Relaxed structures: AlAs0.625P0.375/In0.0625Al0.9375As on GaAs(110)

Each layer is strained to the substrate's lattice, and an alloy is one quasirandom cell.

A superlattice of the two layers (Al62As52In2P12), relaxed in r2SCAN:
128
Lattice="7.9917 0 0 0 11.302 0 0 0 31.8728" pbc="T T T"
Al 4.042 11.267 0.944
As 2.008 4.256 0.968
As 5.984 4.255 0.986
Al -0.001 5.663 0.954
Al 3.997 5.702 1.029
As 2.003 9.885 0.985
P 5.987 9.882 0.98
Al 7.944 11.257 0.983
As 4.012 1.389 2.937
Al 2.001 2.798 2.936
As 7.977 7.094 2.938
Al 5.951 8.502 2.94
As 7.975 1.392 2.963
Al 5.989 2.846 2.995
P 4.012 7.092 2.972
Al 2.042 8.456 2.986
As 2.014 4.268 4.895
P 5.976 4.268 4.905
Al 7.943 5.621 4.894
Al 4.042 5.693 4.912
P 2.012 9.865 4.903
P 5.98 9.866 4.901
Al 3.998 11.218 4.894
Al 7.99 11.197 4.902
As 4.01 1.393 6.848
As 7.976 1.394 6.842
Al 5.986 2.851 6.819
As 7.978 7.091 6.85
Al 2.043 8.455 6.821
Al 2.003 2.806 6.859
P 4.01 7.09 6.856
Al 5.949 8.497 6.86
As 2.015 4.263 8.83
As 5.976 4.263 8.833
Al 3.998 5.736 8.829
Al 7.99 5.664 8.835
As 2.009 9.871 8.83
P 5.979 9.868 8.821
Al 7.941 11.244 8.813
Al 4.044 11.263 8.832
As 4.011 1.384 10.824
As 7.975 1.382 10.788
Al 2.002 2.795 10.794
Al 5.987 2.843 10.842
P 4.011 7.103 10.794
As 7.977 7.097 10.818
Al 2.041 8.462 10.844
Al 5.951 8.507 10.788
As 2.02 4.276 12.742
P 5.97 4.274 12.747
Al 4.04 5.688 12.721
Al 7.99 11.196 12.737
Al 7.946 5.616 12.768
P 2.012 9.862 12.774
P 5.979 9.862 12.757
Al 3.997 11.217 12.786
As 7.984 1.484 14.59
As 4.005 1.399 14.742
Al 2.018 2.839 14.716
Al 5.974 2.873 14.67
P 4.004 7.04 14.682
As 7.986 7.071 14.737
Al 2.056 8.427 14.676
Al 5.937 8.439 14.676
As 2.006 4.25 16.728
As 5.986 4.248 16.71
Al 3.998 5.691 16.667
Al 7.991 5.661 16.742
As 2.102 9.786 16.713
As 5.89 9.786 16.719
In 7.99 11.299 16.716
Al 3.999 0.002 16.754
Al 5.973 2.863 18.747
As 3.996 7.035 18.735
As 3.995 1.415 18.76
As 0.001 1.5 18.831
Al 2.019 2.866 18.76
As 0.001 7.061 18.759
Al 2.013 8.46 18.759
Al 5.98 8.457 18.762
Al 0 0.012 20.763
Al 3.997 0.008 20.772
As 2.008 4.26 20.771
As 5.984 4.258 20.761
Al 0 5.661 20.772
Al 3.997 5.659 20.754
As 1.998 9.89 20.761
As 5.995 9.889 20.764
As 0 1.494 22.695
As 3.997 1.411 22.788
Al 2.016 2.855 22.775
Al 5.977 2.856 22.77
As 3.997 7.04 22.77
As 0 7.064 22.785
Al 2.011 8.463 22.765
Al 5.981 8.464 22.771
In 0 0.014 24.826
Al 3.997 0.006 24.803
As 1.998 4.24 24.805
As 5.994 4.239 24.802
Al 0 5.659 24.799
Al 3.997 5.657 24.806
As 2.095 9.8 24.804
As 5.897 9.799 24.814
As 3.996 1.42 26.81
Al 2.017 2.868 26.842
Al 5.975 2.865 26.839
As 0.001 7.058 26.816
Al 2.013 8.454 26.837
As 0.001 1.509 26.948
As 3.995 7.024 26.852
Al 5.979 8.452 26.85
Al 3.998 0.008 28.817
Al 7.989 5.665 28.835
As 1.997 9.893 28.826
As 5.995 9.891 28.845
Al 7.99 0.012 28.869
As 2.003 4.253 28.863
As 5.989 4.252 28.858
Al 3.999 5.664 28.885
As 4.002 1.402 30.83
As 7.983 7.086 30.833
Al 1.997 8.491 30.844
As 7.985 1.402 30.882
Al 2.001 2.82 30.855
Al 5.991 2.831 30.855
As 4.004 7.094 30.879
Al 5.994 8.523 30.891
